Relaxed structures from a DFT study of an O vacancy near the interface of SiO2 on Si3N4

They can include metastable forms and reference structures, such as a clean host or a free molecule. Learned potentials proposed many of the starting structures, and made any amorphous part.

A periodic cell (H22N162O149Si194, charge -1, net moment 1 μB), relaxed in HSE06:
527
Lattice="11.3 11.3 0 -11.3 11.3 0 0.0291 0.0511 25.4063" pbc="T T T"
O -4.997 10.144 0.135
O 6.306 10.152 0.141
Si -4.435 8.623 0.241
Si 6.866 8.63 0.244
Si -8.083 9.728 0.303
Si 3.217 9.735 0.308
O -0.807 10.588 0.331
O 10.49 10.593 0.332
O -2.273 5.89 0.35
N 1.794 6.481 0.353
N -0.581 7.873 0.441
O -2.283 17.198 0.361
N 1.795 17.777 0.353
N -0.581 19.173 0.436
Si -1.671 2.262 0.708
Si -1.657 13.561 0.701
O 4.997 5.928 0.794
N -7.106 8.367 0.812
N 4.195 8.376 0.815
O 5.006 17.217 0.787
N 1.679 9.276 0.88
N 1.678 20.57 0.875
O -0.225 2.964 0.957
O -0.209 14.259 0.954
Si 1.145 2.038 1.066
N -7.519 11.146 1.077
N 3.783 11.151 1.089
Si 1.16 13.333 1.07
Si -5.171 16.106 1.085
Si 6.142 16.097 1.082
N -3.004 3.103 1.307
Si 3.481 3.839 1.323
Si -5.789 10.914 1.279
Si 5.514 10.918 1.287
N -2.992 14.405 1.291
Si 3.488 15.142 1.335
Si -1.287 6.614 1.411
Si -1.286 17.921 1.412
N -5.025 12.341 1.611
N 6.273 12.343 1.631
O -8.744 13.851 1.668
O 2.564 13.852 1.685
N -6.208 14.819 1.718
N 5.097 14.818 1.727
N -4.672 7.966 1.828
N 6.629 7.969 1.828
N -2.028 12.182 1.831
N 9.265 12.181 1.84
Si -0.674 11.136 1.888
Si 10.621 11.136 1.891
N -0.091 5.516 2.011
Si 1.528 6.142 1.975
N -0.088 16.819 2.008
Si 1.532 17.444 1.976
Si -3.52 12.905 2.073
Si 7.777 12.905 2.094
N 0.672 0.896 2.22
N 0.686 12.189 2.218
N 2.718 4.97 2.333
N 2.722 16.272 2.344
N -4.183 5.288 2.43
Si -6.266 8.421 2.376
Si 5.037 8.425 2.378
N -4.184 16.59 2.429
Si 1.311 9.203 2.579
Si 1.308 20.502 2.575
Si -5.778 13.461 2.713
Si 5.523 13.464 2.733
Si -3.262 3.901 2.82
N -6.096 10.062 2.794
N 5.21 10.064 2.801
Si -3.259 15.201 2.802
N -2.148 7.107 2.897
H -1.02 9.062 2.947
N -0.311 9.78 2.857
Si -7.546 11.028 2.875
Si 3.762 11.029 2.887
N -2.145 18.417 2.895
H -1.025 20.362 2.945
N -0.314 21.077 2.854
Si -3.903 6.928 2.956
Si -3.9 18.231 2.954
N 1.479 7.553 3.08
N 1.483 18.853 3.081
N -4.222 13.853 3.404
N 7.077 13.854 3.428
Si -0.315 4.622 3.465
H 3.627 6.902 3.483
N -8.919 10.198 3.503
N 2.392 10.191 3.514
Si -0.314 15.929 3.461
H 3.624 18.199 3.478
N -6.992 12.574 3.611
N 4.313 12.573 3.639
N 0.881 3.43 3.738
N -1.805 3.851 3.748
N -6.888 7.49 3.691
N 4.41 7.5 3.693
N 0.88 14.731 3.743
N -1.804 15.16 3.736
Si 0.707 1.7 3.839
Si 2.385 4.245 3.844
Si 0.719 12.998 3.833
Si 2.385 15.545 3.855
H -1.569 1.88 4.13
H -1.558 13.187 4.117
N -0.824 12.58 4.444
N -0.829 1.292 4.476
Si -1.644 6.711 4.535
Si -1.638 18.035 4.535
N -0.133 6.001 4.645
N -4.471 7.378 4.58
N 6.832 7.392 4.574
N -0.134 17.309 4.643
N 2.423 5.674 4.721
Si 1.351 6.924 4.727
N 2.42 16.972 4.734
Si 1.351 18.226 4.729
N -9.331 12.449 4.891
N 1.97 12.445 4.905
N 3.442 3.532 4.98
N 3.434 14.829 4.999
N -2.863 5.55 5.115
Si -9.406 10.726 5.1
Si 1.909 10.72 5.105
Si -7.767 13.167 5.088
Si 3.533 13.166 5.116
N -2.854 16.872 5.111
Si -6.053 7.207 5.165
Si 5.253 7.219 5.162
H -3.853 13.757 5.183
H 7.414 13.757 5.251
Si -2.265 4.019 5.472
Si -2.261 15.336 5.455
N 0.343 10.41 5.672
N 0.331 21.73 5.685
N -2.031 7.771 5.843
Si -1.002 11.601 5.774
Si 10.296 11.634 5.828
N -2.032 19.103 5.84
Si 3.322 4.996 5.949
Si -3.513 6.846 5.924
N -3.206 14.007 5.939
Si -3.505 18.168 5.918
N 4.879 5.677 6.008
N 8.073 14.011 5.992
Si 3.312 16.293 5.967
N 4.875 16.963 6.025
N 1.875 7.702 6.208
N -8.213 10.139 6.21
N 3.089 10.149 6.244
N 1.862 19.001 6.213
H -5.717 10.682 6.282
N -2.359 10.667 6.259
N 8.933 10.703 6.316
H -0.442 4.996 6.379
H 5.571 10.679 6.446
H -0.46 16.331 6.381
N -6.23 8.278 6.552
N 5.081 8.285 6.557
N -7.088 12.827 6.64
N -1.119 4.298 6.661
N 4.189 12.839 6.692
N -1.123 15.617 6.655
Si -7.94 8.531 6.796
Si 3.371 8.527 6.8
Si -1.997 9.075 6.889
Si -6.968 11.117 6.901
Si -1.989 20.399 6.909
Si 4.295 11.137 6.986
N -0.561 12.145 7.312
N -0.548 0.85 7.369
N 2.296 5.172 7.353
N -4.296 6.556 7.397
Si 0.362 10.635 7.379
N 2.283 16.471 7.373
Si -5.489 16.579 7.417
Si 5.8 16.569 7.441
N -4.285 17.869 7.39
Si 0.373 21.943 7.397
Si -3.813 13.783 7.524
Si 7.496 13.787 7.596
N -5.209 14.853 7.6
Si 1.849 6.79 7.736
N -3.598 9.158 7.726
Si -3.3 10.891 7.728
N 6.08 14.843 7.673
Si 1.833 18.098 7.744
N 7.718 9.17 7.771
Si 8.02 10.909 7.814
Si -4.971 8.139 7.852
Si 6.347 8.149 7.861
N -0.536 9.28 7.943
N -4.478 12.157 7.859
N 6.814 12.172 7.955
Si -6.593 13.848 8.034
N -0.524 20.581 7.952
N -9.644 11.496 8.141
N 1.635 11.506 8.145
Si 4.687 13.852 8.103
N 0.62 3.14 8.244
Si -1.015 3.767 8.246
Si -1.041 15.094 8.243
N 3.183 7.69 8.323
N 0.59 14.454 8.268
N 3.176 18.989 8.317
Si 0.534 12.792 8.411
Si 0.563 1.478 8.486
N -2.343 2.7 8.544
N -2.364 14.011 8.493
Si 1.983 4.051 8.603
N -7.023 10.797 8.611
Si 1.958 15.367 8.632
N 4.221 10.851 8.712
N 4.933 5.548 8.838
N -7.991 14.396 8.832
N 0.594 6.949 8.922
N 3.266 14.389 8.884
N 4.907 16.844 8.854
N 0.589 18.257 8.939
N -2.421 11.162 9.179
Si -5.616 11.656 9.175
Si 0.245 8.595 9.29
N 8.907 11.183 9.256
Si 5.673 11.678 9.259
Si 0.266 19.919 9.31
Si 4.318 7.014 9.437
Si -8.647 10.946 9.404
Si 2.595 10.968 9.438
Si 4.301 18.32 9.44
N -5.677 8.145 9.464
N 5.629 8.156 9.468
N -1.065 4.861 9.568
Si -1.893 12.758 9.576
N -6.141 13.164 9.624
N -1.075 16.157 9.584
H -6.026 16.264 9.59
H 5.278 16.289 9.615
Si 9.465 12.778 9.676
N 5.088 13.163 9.724
N 1.691 9.545 9.862
N 1.722 20.834 9.856
N -0.214 12.566 9.966
N -0.153 1.331 10.058
N 1.73 4.838 10.123
H -1.943 16.181 10.097
H -1.862 4.736 10.173
Si 0.263 5.732 10.178
N 1.701 16.135 10.159
Si 0.243 17.054 10.195
N -4.834 10.655 10.279
N 6.476 10.662 10.324
Si -7.676 13.553 10.348
Si 3.553 13.601 10.421
N -8.711 12.216 10.585
Si -3.254 11.181 10.666
Si 8.059 11.215 10.735
N 2.401 12.292 10.672
Si -5.44 9.152 10.837
N -0.398 8.667 10.878
Si 5.874 9.148 10.852
N -0.39 20.019 10.891
N 3.873 6.483 11.022
H -2.507 7.027 11.026
N -2.863 12.877 10.967
N 8.445 12.902 11.041
N 3.854 17.803 11.029
H -2.493 18.378 10.995
Si 2.942 4.996 11.312
Si 2.914 16.336 11.348
Si 0.641 12.151 11.369
Si 0.762 1.095 11.545
Si 1.167 9.199 11.456
Si 1.169 20.592 11.463
N -7.61 14.753 11.633
N 3.641 14.783 11.716
Si -1.33 18.873 11.748
N -0.13 6.238 11.815
Si -1.33 7.519 11.752
N -0.142 17.577 11.822
O -4.256 8.753 11.912
O 7.04 8.751 11.94
N -6.832 9.184 11.908
N 4.463 9.161 11.909
N -2.606 10.762 12.226
Si 3.76 7.624 12.303
Si -7.557 7.657 12.307
N -10.342 10.745 12.276
N 0.928 10.663 12.265
N 8.673 10.792 12.301
N 2.033 7.999 12.387
N 2.027 19.348 12.391
Si -2.233 12.472 12.482
Si 9.046 12.519 12.593
N -0.526 12.885 12.592
N -0.617 1.685 12.74
O 2.22 5.381 12.737
O 2.215 16.742 12.769
Si 1.154 6.592 12.907
O 5.58 16.024 12.947
Si 1.142 17.952 12.914
Si -3.875 9.943 12.992
Si 7.412 9.946 13.026
N -5.222 11.066 13.028
O -5.792 16.006 12.967
N 6.048 11.054 13.058
Si -6.863 14.773 13.219
N -1.694 8.143 13.307
Si 4.584 10.22 13.319
Si -6.708 10.256 13.312
Si 4.488 14.835 13.264
N -1.732 19.46 13.309
H -1.125 8.957 13.509
O 3.232 11.092 13.522
H -1.174 20.279 13.53
O -8.042 11.136 13.561
O -5.925 13.536 13.623
O 5.321 13.516 13.619
N -6.66 7.057 13.742
O -3.279 12.951 13.654
O 7.949 12.968 13.74
N 4.623 7.038 13.751
Si 1.671 10.724 13.793
Si -9.624 10.783 13.804
Si -5.314 5.964 13.906
O -3.864 6.747 13.869
Si -5.344 17.228 13.921
O -3.892 18.016 13.895
Si -4.808 12.447 13.952
Si 6.439 12.437 13.992
Si 0.098 13.171 14.132
Si 0.214 1.985 14.193
O 1.16 14.375 14.201
O 3.352 3.585 14.463
O 0.828 6.851 14.488
Si -2.902 7.928 14.5
O 0.813 18.201 14.494
Si -2.932 19.216 14.505
N -3.731 9.435 14.636
O 0.907 11.854 14.62
O 3.56 15.056 14.623
O 1.462 9.401 14.665
N 7.524 9.414 14.665
O -10.441 11.845 14.67
O 1.505 20.74 14.674
N -6.45 9.544 14.889
N 4.806 9.524 14.903
Si -6.804 7.923 15.232
Si 4.483 7.898 15.24
O -1.065 13.445 15.199
O -0.957 2.316 15.288
Si 2.004 3.105 15.288
O -5.117 5.176 15.32
O -5.16 16.436 15.335
Si 1.499 7.994 15.441
Si 2.214 14.593 15.424
Si 1.511 19.337 15.438
O -4.896 11.823 15.463
O 6.319 11.804 15.499
Si -5.016 10.186 15.616
Si 6.242 10.163 15.639
O 3.015 7.61 15.826
O 3.028 18.934 15.814
O -2.218 7.728 15.949
O -2.22 19.028 15.943
O 1.338 4.247 16.329
O -5.709 7.399 16.336
O 5.592 7.38 16.331
O -8.902 13.116 16.273
O 2.393 13.176 16.251
O 1.501 15.665 16.46
Si -5.012 5.973 16.715
Si -5.009 17.254 16.716
Si -1.062 1.996 16.849
O -0.882 5.737 16.844
Si -1.074 13.274 16.797
O -0.834 17.075 16.841
O 0.795 8.217 16.871
O 0.803 19.521 16.873
O 8.737 12.815 17.143
Si -2.048 6.773 17.239
O -5.138 9.96 17.232
O -2.562 12.837 17.169
Si -2.038 18.074 17.228
O 0.059 0.948 17.33
O 6.117 9.925 17.252
O 0.067 12.245 17.271
O -3.514 17.384 17.33
Si 0.137 4.606 17.39
O -3.536 6.119 17.368
Si -9.635 12.162 17.395
Si 1.673 12.181 17.367
Si 0.185 15.957 17.403
O -9.353 10.542 17.51
O 1.949 10.559 17.467
O -0.731 14.647 17.535
O -0.794 3.332 17.699
O 5.43 16.402 17.73
O -5.856 16.419 17.765
Si 1.207 9.232 18.082
Si 1.196 20.519 18.098
O -6.624 14.076 18.397
O 4.659 14.074 18.387
Si 7.953 13.062 18.521
Si 5.813 10.747 18.618
Si -5.466 10.758 18.608
Si -3.337 13.081 18.552
O -4.035 14.541 18.593
O 7.252 14.523 18.564
O -1.659 7.503 18.65
O -0.211 9.677 18.732
O -4.465 11.987 18.719
O 6.815 11.976 18.692
O 2.246 12.844 18.733
Si -5.511 15.197 18.746
Si 5.784 15.192 18.722
O -1.683 18.796 18.652
O -0.226 20.961 18.74
O 0.639 5.091 18.841
O -6.919 11.447 18.76
O 4.36 11.44 18.768
O -9.047 12.832 18.757
O 0.572 16.38 18.9
Si -7.484 12.921 19.138
Si 3.809 12.919 19.136
O 2.098 8.392 19.176
O 2.074 19.665 19.192
Si -1.331 8.83 19.54
Si -1.35 20.122 19.544
O -2.261 12.798 19.716
O 9.019 12.773 19.694
O -2.742 9.57 19.775
O 8.539 9.565 19.775
O -5.267 9.822 19.923
O 6.016 9.829 19.944
O 3.841 6.565 20.214
O -5.559 15.913 20.187
O 5.74 15.915 20.161
O 3.833 17.852 20.214
Si 0.744 4.957 20.447
Si 2.5 7.463 20.463
Si 0.728 16.253 20.497
Si 2.496 18.751 20.477
O 1.843 3.8 20.705
O -7.384 13.389 20.684
O 3.902 13.381 20.68
O 1.832 15.094 20.723
Si -3.937 9.832 20.85
O 1.309 6.427 20.89
Si 7.354 9.835 20.86
O 1.31 17.717 20.928
Si 4.835 5.605 21.084
O -0.707 8.734 21.051
Si 4.84 16.897 21.073
O -0.73 20.024 21.055
O -0.644 4.532 21.238
Si -2.339 12.278 21.244
Si 8.957 12.277 21.227
O -0.654 15.828 21.287
Si 3.127 3.232 21.503
O -3.641 11.312 21.495
O 7.655 11.316 21.498
Si 3.126 14.528 21.508
O -1.07 11.349 21.605
O 10.225 11.346 21.596
O 2.855 8.445 21.714
O 2.865 19.738 21.719
O 3.995 15.822 21.95
O 3.982 4.535 21.957
O -5.507 6.513 21.978
O 5.789 6.521 21.988
O -4.045 8.7 22.003
O 7.257 8.703 22.013
O -2.339 13.689 22.044
O 8.967 13.698 22.009
Si -0.472 9.945 22.134
Si -0.479 21.242 22.128
Si -1.259 3.552 22.42
O 1.106 10.252 22.365
O 1.102 21.541 22.352
Si -1.265 14.839 22.46
O -8.652 13.767 22.818
O 2.654 13.76 22.823
Si -4.497 7.395 22.872
Si 6.804 7.396 22.88
O -0.019 2.696 22.979
Si 2.177 9.199 22.962
O -0.019 13.983 23.006
Si 2.174 20.494 22.959
O -3.212 6.491 23.278
O -3.214 17.785 23.284
O -1.174 9.459 23.501
O -1.174 20.764 23.503
O -1.978 4.334 23.649
Si 1.394 2.951 23.678
Si 1.402 14.242 23.688
O -1.982 15.624 23.685
O 1.442 4.628 23.757
O 1.266 8.146 23.8
O 1.449 15.919 23.757
O 1.266 19.439 23.795
O 3.67 6.553 24.015
O 3.672 17.841 24.013
O -8.094 9.819 24.056
O 3.209 9.824 24.06
Si -2.96 5.361 24.425
N -5.193 7.783 24.39
N 6.107 7.788 24.395
Si -2.968 16.662 24.439
Si 2.533 5.511 24.587
Si 2.535 16.805 24.59
H -1.762 1.838 24.739
H -1.743 13.129 24.735
O 1.476 1.901 24.909
O 1.5 13.191 24.917
O -4.366 4.763 25.018
O -4.378 16.07 25.024
Si -6.595 7.162 25.137
Si 4.701 7.171 25.14
Si -1.345 9.269 25.093
Si -1.344 20.572 25.092
O 3.352 4.245 25.182
O 3.349 15.539 25.193
Si 1.073 7.998 25.392
O -2.862 8.88 25.354
O 8.438 8.884 25.354
Si 1.073 19.293 25.388
